Relaxed structures from a DFT study of C on O's site next to Si on Al's site in Al2O3 (R-3c)

They can include metastable forms, forms that only their symmetry keeps from distorting, and reference structures, such as a clean host or a free molecule. Many lattices were held, and may come from another functional. Learned potentials proposed many of the starting structures, and made any amorphous part.

A supercell with the defect (31 Al, 1 C, 47 O and 1 Si atoms, charge -1), relaxed in r2SCAN:
80
Lattice="4.7596 8.2438 0 9.5191 0 0 4.7596 -2.7479 -8.6642" pbc="T T T"
Al 9.544 -0.01 -8.436
Al 14.292 0.01 -8.409
Al 11.888 4.129 -8.42
Al 16.66 4.104 -8.428
O 5.684 -1.423 -7.636
O 10.451 -1.383 -7.58
O 7.914 -0.138 -7.645
O 12.636 -0.114 -7.57
O 10.264 1.487 -7.599
O 14.989 1.534 -7.636
O 8.062 2.731 -7.582
O 12.809 2.764 -7.583
O 10.242 4.009 -7.583
O 14.999 4.028 -7.597
O 17.382 5.599 -7.585
O 12.598 5.64 -7.519
Al 7.133 1.314 -6.716
Al 11.9 1.383 -6.733
Al 9.51 5.501 -6.745
Al 14.287 5.485 -6.736
Al 11.89 -1.376 -6.252
Al 14.301 2.729 -6.257
Al 9.525 2.755 -6.261
Si 7.128 -1.343 -6.166
O 8.778 -1.508 -5.456
O 11.03 5.487 -5.466
O 3.993 -1.536 -5.405
C 6.44 0.057 -5.439
O 11.157 0.107 -5.416
O 8.69 1.422 -5.403
O 13.313 1.399 -5.412
O 11.174 2.648 -5.421
O 6.41 2.71 -5.426
O 8.813 4.245 -5.412
O 13.56 4.227 -5.412
O 15.729 5.501 -5.407
Al 4.77 -0.007 -4.626
Al 9.496 0.024 -4.566
Al 7.15 4.114 -4.571
Al 11.913 4.108 -4.574
Al 7.096 1.318 -4.129
Al 11.901 1.369 -4.095
Al 9.504 5.507 -4.08
Al 14.29 5.481 -4.086
O 3.294 -0.011 -3.261
O 7.857 2.85 -3.252
O 10.442 4.127 -3.264
O 12.628 5.391 -3.262
O 15.009 6.975 -3.261
O 8.112 0.008 -3.192
O 5.465 1.283 -3.193
O 10.27 1.265 -3.23
O 12.62 2.867 -3.246
O 5.677 4.124 -3.232
O 7.858 5.376 -3.241
O 10.212 6.937 -3.181
Al 4.751 2.746 -2.4
Al 9.508 2.746 -2.413
Al 7.137 6.871 -2.406
Al 11.895 6.883 -2.42
Al 4.762 0.004 -1.949
Al 9.522 0.001 -1.915
Al 7.134 4.114 -1.93
Al 11.895 4.127 -1.927
O 1.66 -0.116 -1.082
O 6.418 -0.115 -1.081
O 4.029 1.471 -1.084
O 8.797 1.494 -1.072
O 6.224 2.748 -1.065
O 10.975 2.758 -1.087
O 4.036 4.008 -1.097
O 8.784 4.014 -1.097
O 6.407 5.609 -1.086
O 11.178 5.609 -1.087
O 8.584 6.888 -1.062
O 13.365 6.86 -1.073
Al 2.386 1.388 -0.233
Al 7.15 1.364 -0.239
Al 4.757 5.485 -0.235
Al 9.513 5.503 -0.247

A supercell with the defect (31 Al, 1 C, 47 O and 1 Si atoms, charge -1), relaxed in HSE06:
80
Lattice="4.7596 8.2438 0 9.5191 0 0 4.7596 -2.7479 -8.6642" pbc="T T T"
Al 9.544 -0.011 -8.434
Al 14.292 0.011 -8.405
Al 11.886 4.129 -8.419
Al 16.659 4.104 -8.427
O 5.688 -1.42 -7.631
O 10.451 -1.384 -7.58
O 7.914 -0.144 -7.642
O 12.636 -0.114 -7.569
O 10.264 1.487 -7.6
O 14.986 1.535 -7.637
O 8.062 2.73 -7.582
O 12.808 2.765 -7.584
O 10.242 4.01 -7.582
O 14.999 4.029 -7.596
O 17.382 5.599 -7.586
O 12.594 5.644 -7.512
Al 7.133 1.313 -6.717
Al 11.9 1.384 -6.735
Al 9.51 5.501 -6.745
Al 14.287 5.485 -6.736
Al 11.889 -1.376 -6.251
Al 14.301 2.729 -6.256
Al 9.525 2.756 -6.259
Si 7.131 -1.348 -6.176
O 8.775 -1.509 -5.457
O 11.033 5.49 -5.467
O 3.992 -1.538 -5.406
C 6.444 0.056 -5.442
O 11.157 0.107 -5.417
O 8.692 1.423 -5.403
O 13.312 1.399 -5.413
O 11.175 2.649 -5.421
O 6.41 2.711 -5.425
O 8.814 4.246 -5.412
O 13.56 4.227 -5.412
O 15.728 5.502 -5.406
Al 4.771 -0.007 -4.632
Al 9.494 0.024 -4.568
Al 7.15 4.114 -4.571
Al 11.914 4.108 -4.576
Al 7.095 1.316 -4.129
Al 11.9 1.369 -4.094
Al 9.504 5.507 -4.078
Al 14.29 5.48 -4.084
O 3.294 -0.012 -3.263
O 7.857 2.85 -3.252
O 10.442 4.128 -3.264
O 12.629 5.39 -3.261
O 15.009 6.975 -3.262
O 8.114 0.006 -3.191
O 5.463 1.283 -3.192
O 10.27 1.265 -3.229
O 12.619 2.868 -3.246
O 5.677 4.124 -3.231
O 7.858 5.376 -3.242
O 10.213 6.937 -3.181
Al 4.751 2.745 -2.401
Al 9.508 2.746 -2.414
Al 7.137 6.871 -2.408
Al 11.895 6.883 -2.422
Al 4.763 0.004 -1.95
Al 9.522 0.001 -1.914
Al 7.134 4.113 -1.929
Al 11.895 4.127 -1.926
O 1.66 -0.116 -1.081
O 6.419 -0.116 -1.082
O 4.028 1.47 -1.083
O 8.798 1.494 -1.071
O 6.224 2.747 -1.064
O 10.975 2.759 -1.086
O 4.035 4.007 -1.096
O 8.783 4.014 -1.097
O 6.407 5.609 -1.086
O 11.177 5.609 -1.087
O 8.583 6.889 -1.061
O 13.365 6.859 -1.073
Al 2.386 1.39 -0.236
Al 7.151 1.363 -0.241
Al 4.756 5.485 -0.236
Al 9.512 5.503 -0.248

A supercell with the defect (31 Al, 1 C, 47 O and 1 Si atoms, charge -1), relaxed in PBEsol:
80
Lattice="4.7596 8.2438 0 9.5191 0 0 4.7596 -2.7479 -8.6642" pbc="T T T"
Al 9.544 -0.011 -8.433
Al 14.294 0.012 -8.403
Al 11.887 4.128 -8.417
Al 16.66 4.104 -8.427
O 5.692 -1.423 -7.631
O 10.452 -1.384 -7.581
O 7.911 -0.147 -7.637
O 12.636 -0.115 -7.568
O 10.262 1.488 -7.599
O 14.991 1.537 -7.636
O 8.062 2.73 -7.582
O 12.81 2.763 -7.583
O 10.24 4.008 -7.583
O 14.999 4.027 -7.598
O 17.382 5.6 -7.585
O 12.596 5.64 -7.518
Al 7.134 1.319 -6.713
Al 11.9 1.383 -6.734
Al 9.51 5.5 -6.743
Al 14.288 5.484 -6.737
Al 14.301 2.727 -6.255
Al 9.525 2.756 -6.26
Al 11.89 -1.376 -6.25
Si 7.127 -1.339 -6.188
O 8.781 -1.511 -5.457
O 11.025 5.485 -5.467
O 3.992 -1.538 -5.404
C 6.44 0.059 -5.438
O 11.156 0.108 -5.417
O 8.687 1.425 -5.402
O 13.311 1.399 -5.411
O 11.174 2.647 -5.421
O 6.413 2.709 -5.426
O 8.813 4.245 -5.412
O 13.561 4.227 -5.413
O 15.729 5.501 -5.406
Al 4.769 -0.007 -4.626
Al 9.491 0.021 -4.57
Al 7.151 4.117 -4.571
Al 11.913 4.109 -4.578
Al 7.095 1.32 -4.127
Al 11.898 1.37 -4.093
Al 9.508 5.507 -4.08
Al 14.288 5.482 -4.086
O 3.294 -0.011 -3.262
O 7.855 2.85 -3.251
O 10.443 4.126 -3.264
O 12.627 5.389 -3.262
O 15.007 6.977 -3.261
O 8.113 0.011 -3.191
O 5.463 1.282 -3.193
O 10.269 1.264 -3.228
O 12.618 2.868 -3.245
O 5.678 4.125 -3.232
O 7.859 5.375 -3.241
O 10.209 6.939 -3.18
Al 4.751 2.747 -2.402
Al 9.508 2.745 -2.414
Al 7.137 6.87 -2.41
Al 11.895 6.885 -2.425
Al 4.763 0.004 -1.947
Al 9.523 0.001 -1.913
Al 7.135 4.113 -1.927
Al 11.895 4.128 -1.927
O 1.661 -0.118 -1.082
O 6.419 -0.116 -1.082
O 4.03 1.472 -1.083
O 8.801 1.495 -1.068
O 6.223 2.748 -1.065
O 10.975 2.758 -1.085
O 4.035 4.005 -1.094
O 8.785 4.012 -1.096
O 6.408 5.61 -1.086
O 11.178 5.611 -1.088
O 8.582 6.89 -1.061
O 13.364 6.86 -1.074
Al 9.513 5.505 -0.251
Al 2.386 1.386 -0.242
Al 7.151 1.364 -0.241
Al 4.756 5.485 -0.238

A supercell with the defect (31 Al, 1 C, 47 O and 1 Si atoms, charge -1), relaxed in RPBE:
80
Lattice="4.7596 8.2438 0 9.5191 0 0 4.7596 -2.7479 -8.6642" pbc="T T T"
Al 9.544 -0.011 -8.433
Al 14.294 0.012 -8.403
Al 11.888 4.128 -8.418
Al 16.66 4.104 -8.426
O 5.687 -1.421 -7.629
O 10.448 -1.384 -7.581
O 7.913 -0.142 -7.636
O 12.638 -0.112 -7.568
O 10.265 1.484 -7.599
O 14.993 1.532 -7.635
O 8.058 2.729 -7.581
O 12.807 2.762 -7.584
O 10.242 4.012 -7.583
O 15.001 4.03 -7.598
O 17.384 5.596 -7.585
O 12.599 5.635 -7.521
Al 7.132 1.316 -6.711
Al 11.9 1.383 -6.735
Al 9.51 5.501 -6.743
Al 14.286 5.484 -6.738
Al 11.889 -1.376 -6.25
Al 14.301 2.727 -6.255
Al 9.525 2.756 -6.261
Si 7.125 -1.335 -6.181
O 8.778 -1.506 -5.456
O 11.03 5.487 -5.465
O 3.991 -1.533 -5.405
C 6.439 0.06 -5.438
O 11.154 0.105 -5.417
O 8.689 1.424 -5.402
O 13.316 1.398 -5.411
O 6.41 2.712 -5.426
O 11.173 2.651 -5.421
O 8.811 4.242 -5.412
O 13.559 4.223 -5.413
O 15.732 5.501 -5.406
Al 4.772 -0.006 -4.628
Al 9.491 0.022 -4.57
Al 7.151 4.116 -4.571
Al 11.913 4.109 -4.577
Al 7.094 1.318 -4.129
Al 11.899 1.369 -4.093
Al 9.508 5.507 -4.08
Al 14.289 5.481 -4.085
O 3.291 -0.011 -3.262
O 7.857 2.845 -3.251
O 10.439 4.126 -3.264
O 12.629 5.393 -3.262
O 15.009 6.974 -3.261
O 8.108 0.01 -3.192
O 5.466 1.286 -3.195
O 10.271 1.267 -3.228
O 12.621 2.865 -3.245
O 5.674 4.125 -3.231
O 7.861 5.378 -3.241
O 10.213 6.936 -3.182
Al 4.751 2.747 -2.402
Al 9.508 2.745 -2.415
Al 7.138 6.871 -2.41
Al 11.895 6.884 -2.425
Al 4.763 0.004 -1.948
Al 9.523 0.001 -1.913
Al 7.135 4.113 -1.928
Al 11.895 4.127 -1.926
O 1.659 -0.114 -1.082
O 6.417 -0.113 -1.082
O 4.028 1.468 -1.083
O 8.798 1.491 -1.069
O 6.228 2.748 -1.065
O 10.979 2.757 -1.085
O 4.032 4.009 -1.094
O 8.783 4.016 -1.096
O 6.406 5.606 -1.086
O 11.176 5.607 -1.088
O 8.587 6.889 -1.062
O 13.368 6.86 -1.075
Al 9.513 5.504 -0.25
Al 2.387 1.386 -0.239
Al 7.151 1.363 -0.241
Al 4.756 5.485 -0.238
